Relaxed structures: Fm-3m Ar(100) on Cmc21 BaZnF4(110)

6 cells of Ar(100) on 2 of BaZnF4(110), with [011] along [1-10]; the film is strained by +5.0% and +2.0% in the plane and −5.0% along its normal. The learned potential PET-MAD placed the film on the substrate, for up to three pairs of terminations. DFT then relaxed up to 6 Å on each side of the interface, with the rest of the substrate held and the rest of the film rigid, and the same atoms of each slab alone.

The interface (Ar42Ba20F80Zn20), relaxed in r2SCAN+rVV10:
162
Lattice="0 7.4665 0 -11.5294 0 0 0 0 51.84" pbc="T T F"
F -8.756 2.723 6.558
F -2.992 2.723 6.558
Zn -8.714 1.023 7.279
Zn -2.949 1.023 7.279
F -10.012 7.115 7.438
F -4.247 7.115 7.438
F -7.285 7.26 7.388
F -1.521 7.26 7.388
Ba -8.542 4.802 8.143
Ba -2.778 4.802 8.143
F -6.173 3.62 8.651
F -0.409 3.62 8.651
F -8.876 1.682 9.175
F -3.112 1.682 9.175
Ba -5.768 0.742 9.363
Ba -0.003 0.742 9.363
F -10.16 5.626 10.022
F -4.395 5.626 10.022
F -7.146 6.074 9.999
F -1.381 6.074 9.999
Zn -5.975 4.506 10.446
Zn -0.21 4.506 10.446
F -7.898 3.753 10.767
F -2.133 3.753 10.767
F -10.711 2.929 11.018
F -4.947 2.929 11.018
Zn -8.854 2.103 11.241
Zn -3.089 2.103 11.241
F -7.285 0.969 11.512
F -1.521 0.969 11.512
F -10.053 0.549 11.613
F -4.288 0.549 11.613
Ba -8.667 5.901 12.255
Ba -2.902 5.901 12.255
F -6.011 4.965 12.555
F -0.246 4.965 12.555
F -8.893 2.837 13.18
F -3.128 2.837 13.18
Ba -5.775 1.911 13.453
Ba -0.01 1.911 13.453
F -7.172 7.247 14.079
F -1.407 7.247 14.079
F -10.175 6.859 14.193
F -4.411 6.859 14.193
Zn -5.973 5.725 14.527
Zn -0.208 5.725 14.527
F -7.834 4.879 14.775
F -2.069 4.879 14.775
F -10.716 4.112 15.001
F -4.951 4.112 15.001
Zn -8.855 3.266 15.25
Zn -3.091 3.266 15.25
F -7.293 2.132 15.583
F -1.528 2.132 15.583
F -10.054 1.744 15.697
F -4.289 1.744 15.697
Ba -8.657 7.08 16.324
Ba -2.893 7.08 16.324
F -6.011 6.153 16.596
F -0.246 6.153 16.596
F -8.893 4.026 17.222
F -3.128 4.026 17.222
Ba -5.775 3.099 17.494
Ba -0.01 3.099 17.494
F -7.172 0.969 18.121
F -1.407 0.969 18.121
F -10.175 0.581 18.235
F -4.411 0.581 18.235
Zn -5.973 6.913 18.569
Zn -0.208 6.913 18.569
F -7.834 6.067 18.817
F -2.069 6.067 18.817
F -10.716 5.3 19.043
F -4.951 5.3 19.043
Zn -8.855 4.454 19.291
Zn -3.091 4.454 19.291
F -7.293 3.32 19.625
F -1.528 3.32 19.625
F -10.054 2.932 19.739
F -4.289 2.932 19.739
Ba -8.657 0.802 20.366
Ba -2.893 0.802 20.366
F -6.011 7.342 20.638
F -0.246 7.342 20.638
F -8.893 5.214 21.264
F -3.128 5.214 21.264
Ba -5.787 4.283 21.562
Ba -0.016 4.28 21.562
F -7.165 2.161 22.204
F -1.401 2.16 22.206
F -10.167 1.74 22.305
F -4.401 1.736 22.3
Zn -5.968 0.602 22.581
Zn -0.205 0.603 22.58
F -7.83 7.253 22.809
F -2.07 7.253 22.806
F -10.79 6.42 23.065
F -5.02 6.418 23.075
Zn -8.861 5.675 23.375
Zn -3.091 5.665 23.361
F -10.018 4.099 23.817
F -4.249 4.085 23.81
F -7.281 4.549 23.802
F -1.513 4.542 23.787
Ba -2.887 1.942 24.444
Ba -8.649 1.957 24.445
F -5.97 1.075 24.624
F -0.221 1.05 24.634
F -3.268 6.524 25.176
F -9.067 6.559 25.174
Ba -5.641 5.329 25.68
Ba -11.444 5.371 25.676
F -10.171 2.938 26.404
F -4.393 2.919 26.432
F -7.125 3.046 26.382
F -1.368 3.07 26.361
Zn -5.818 1.681 26.541
Zn -0.065 1.701 26.539
F -0.145 0 27.237
F -5.867 7.43 27.204
Ar -2.673 1.344 29.105
Ar -9.522 5.719 29.08
Ar -2.17 5.09 29.286
Ar -10.093 1.983 29.54
Ar -6.286 1.888 29.702
Ar -5.926 5.492 29.776
Ar -0.342 7.28 31.996
Ar -4.124 3.554 32.245
Ar -0.364 3.589 32.243
Ar -8.06 7.371 32.223
Ar -8.083 3.667 32.261
Ar -4.119 7.332 32.256
Ar -9.945 1.735 34.748
Ar -6.101 1.735 34.748
Ar -2.258 1.735 34.748
Ar -9.945 5.469 34.748
Ar -6.101 5.469 34.748
Ar -2.258 5.469 34.748
Ar -8.023 3.602 37.207
Ar -4.18 3.602 37.207
Ar -0.337 3.602 37.207
Ar -8.023 7.335 37.207
Ar -4.18 7.335 37.207
Ar -0.337 7.335 37.207
Ar -9.945 1.735 39.666
Ar -6.101 1.735 39.666
Ar -2.258 1.735 39.666
Ar -9.945 5.469 39.666
Ar -6.101 5.469 39.666
Ar -2.258 5.469 39.666
Ar -8.048 3.591 42.261
Ar -4.205 3.591 42.261
Ar -0.361 3.591 42.261
Ar -8.048 7.324 42.261
Ar -4.205 7.324 42.261
Ar -0.361 7.324 42.261
Ar -9.989 1.726 44.894
Ar -6.146 1.726 44.894
Ar -2.303 1.726 44.894
Ar -9.989 5.459 44.894
Ar -6.146 5.459 44.894
Ar -2.303 5.459 44.894

The strained slab of Fm-3m Ar(100) alone (Ar42), relaxed in r2SCAN+rVV10:
42
Lattice="0 7.4665 0 -11.5294 0 0 0 0 28.8" pbc="T T F"
Ar -9.944 1.723 6.723
Ar -6.104 1.716 6.726
Ar -2.265 1.718 6.732
Ar -6.105 5.443 6.718
Ar -9.953 5.457 6.728
Ar -2.268 5.453 6.725
Ar -8.024 3.59 9.349
Ar -0.334 3.572 9.35
Ar -4.179 3.585 9.357
Ar -7.994 7.308 9.368
Ar -4.152 7.319 9.354
Ar -0.311 7.31 9.358
Ar -9.899 1.73 11.936
Ar -6.056 1.73 11.936
Ar -2.212 1.73 11.936
Ar -9.899 5.463 11.936
Ar -6.056 5.463 11.936
Ar -2.212 5.463 11.936
Ar -7.977 3.597 14.395
Ar -4.134 3.597 14.395
Ar -0.291 3.597 14.395
Ar -7.977 7.33 14.395
Ar -4.134 7.33 14.395
Ar -0.291 7.33 14.395
Ar -9.899 1.73 16.854
Ar -6.056 1.73 16.854
Ar -2.212 1.73 16.854
Ar -9.899 5.463 16.854
Ar -6.056 5.463 16.854
Ar -2.212 5.463 16.854
Ar -8.002 3.586 19.45
Ar -4.159 3.586 19.45
Ar -0.316 3.586 19.45
Ar -8.002 7.319 19.45
Ar -4.159 7.319 19.45
Ar -0.316 7.319 19.45
Ar -9.943 1.72 22.082
Ar -6.1 1.72 22.082
Ar -2.257 1.72 22.082
Ar -9.943 5.454 22.082
Ar -6.1 5.454 22.082
Ar -2.257 5.454 22.082

The interface (Ar42Ba20F80Zn20), relaxed in r2SCAN+rVV10:
162
Lattice="0 7.4665 0 -11.5294 0 0 0 0 51.2" pbc="T T F"
F -8.895 0.116 6.768
F -3.13 0.116 6.768
Ba -11.444 6.824 7.02
Ba -5.679 6.824 7.02
F -7.133 4.8 7.431
F -1.368 4.8 7.431
F -10.255 4.52 7.542
F -4.491 4.52 7.542
Zn -5.959 3.393 8.086
Zn -0.194 3.393 8.086
F -10.726 1.719 8.213
F -4.962 1.719 8.213
F -7.652 2.395 8.317
F -1.887 2.395 8.317
Zn -8.811 0.856 8.595
Zn -3.047 0.856 8.595
F -7.247 7.144 9.033
F -1.483 7.144 9.033
F -10.06 6.858 9.206
F -4.296 6.858 9.206
Ba -8.661 4.675 9.665
Ba -2.896 4.675 9.665
F -5.937 3.765 10.058
F -0.172 3.765 10.058
F -8.945 1.666 10.617
F -3.18 1.666 10.617
Ba -5.782 0.733 10.935
Ba -0.017 0.733 10.935
F -7.165 6.037 11.543
F -1.4 6.037 11.543
F -10.153 5.623 11.661
F -4.388 5.623 11.661
Zn -5.973 4.536 12.006
Zn -0.208 4.536 12.006
F -7.834 3.69 12.255
F -2.069 3.69 12.255
F -10.716 2.923 12.481
F -4.951 2.923 12.481
Zn -8.855 2.077 12.729
Zn -3.091 2.077 12.729
F -7.293 0.943 13.063
F -1.528 0.943 13.063
F -10.054 0.555 13.177
F -4.289 0.555 13.177
Ba -8.657 5.891 13.803
Ba -2.893 5.891 13.803
F -6.011 4.965 14.076
F -0.246 4.965 14.076
F -8.893 2.837 14.701
F -3.128 2.837 14.701
Ba -5.775 1.911 14.974
Ba -0.01 1.911 14.974
F -7.172 7.247 15.601
F -1.407 7.247 15.601
F -10.175 6.859 15.715
F -4.411 6.859 15.715
Zn -5.973 5.725 16.048
Zn -0.208 5.725 16.048
F -7.834 4.879 16.297
F -2.069 4.879 16.297
F -10.716 4.112 16.522
F -4.951 4.112 16.522
Zn -8.855 3.266 16.771
Zn -3.091 3.266 16.771
F -7.293 2.132 17.105
F -1.528 2.132 17.105
F -10.054 1.744 17.219
F -4.289 1.744 17.219
Ba -8.657 7.08 17.845
Ba -2.893 7.08 17.845
F -6.011 6.153 18.118
F -0.246 6.153 18.118
F -8.893 4.026 18.743
F -3.128 4.026 18.743
Ba -5.775 3.099 19.016
Ba -0.01 3.099 19.016
F -7.172 0.969 19.642
F -1.407 0.969 19.642
F -10.175 0.581 19.756
F -4.411 0.581 19.756
Zn -5.973 6.913 20.09
Zn -0.208 6.913 20.09
F -7.834 6.067 20.338
F -2.069 6.067 20.338
F -10.716 5.3 20.564
F -4.951 5.3 20.564
Zn -8.855 4.454 20.813
Zn -3.091 4.454 20.813
F -7.269 3.366 21.157
F -1.503 3.366 21.159
F -10.043 2.948 21.279
F -4.278 2.947 21.271
Ba -8.677 0.78 21.889
Ba -2.901 0.781 21.883
F -6.057 7.345 22.192
F -0.281 7.354 22.188
F -8.81 5.191 22.772
F -3.049 5.185 22.771
Ba -5.77 4.299 23.151
Ba -0.003 4.294 23.158
F -7.188 2.132 23.61
F -1.42 2.126 23.613
F -10.134 1.86 23.798
F -4.375 1.861 23.771
Zn -5.927 0.659 24.194
Zn -0.161 0.661 24.213
F -10.529 6.588 24.485
F -4.757 6.593 24.485
F -2.065 7.248 24.585
F -7.832 7.262 24.593
Zn -8.829 5.594 24.746
Zn -3.067 5.583 24.745
F -1.602 4.444 25.29
F -7.357 4.462 25.292
F -9.999 4.198 25.424
F -4.244 4.193 25.419
Ba -2.808 2.134 25.785
Ba -8.543 2.156 25.8
F -5.996 1.402 26.024
F -0.262 1.391 26.046
Ar -9.147 6.595 27.949
Ar -5.28 6.483 28.228
Ar -1.451 6.459 28.158
Ar -6.528 3.024 28.838
Ar -10.501 3.082 28.752
Ar -2.697 3.042 29.158
Ar -0.686 1.036 31.448
Ar -8.429 1.082 31.387
Ar -8.401 4.849 31.436
Ar -4.602 1.046 31.488
Ar -0.672 4.828 31.541
Ar -4.582 4.844 31.551
Ar -10.324 2.948 34.004
Ar -6.48 2.948 34.004
Ar -2.637 2.948 34.004
Ar -10.324 6.682 34.004
Ar -6.48 6.682 34.004
Ar -2.637 6.682 34.004
Ar -8.402 1.082 36.462
Ar -4.559 1.082 36.462
Ar -0.716 1.082 36.462
Ar -8.402 4.815 36.462
Ar -4.559 4.815 36.462
Ar -0.716 4.815 36.462
Ar -10.324 2.948 38.921
Ar -6.48 2.948 38.921
Ar -2.637 2.948 38.921
Ar -10.324 6.682 38.921
Ar -6.48 6.682 38.921
Ar -2.637 6.682 38.921
Ar -8.427 1.071 41.517
Ar -4.584 1.071 41.517
Ar -0.74 1.071 41.517
Ar -8.427 4.804 41.517
Ar -4.584 4.804 41.517
Ar -0.74 4.804 41.517
Ar -10.368 2.939 44.15
Ar -6.525 2.939 44.15
Ar -2.682 2.939 44.15
Ar -10.368 6.672 44.15
Ar -6.525 6.672 44.15
Ar -2.682 6.672 44.15
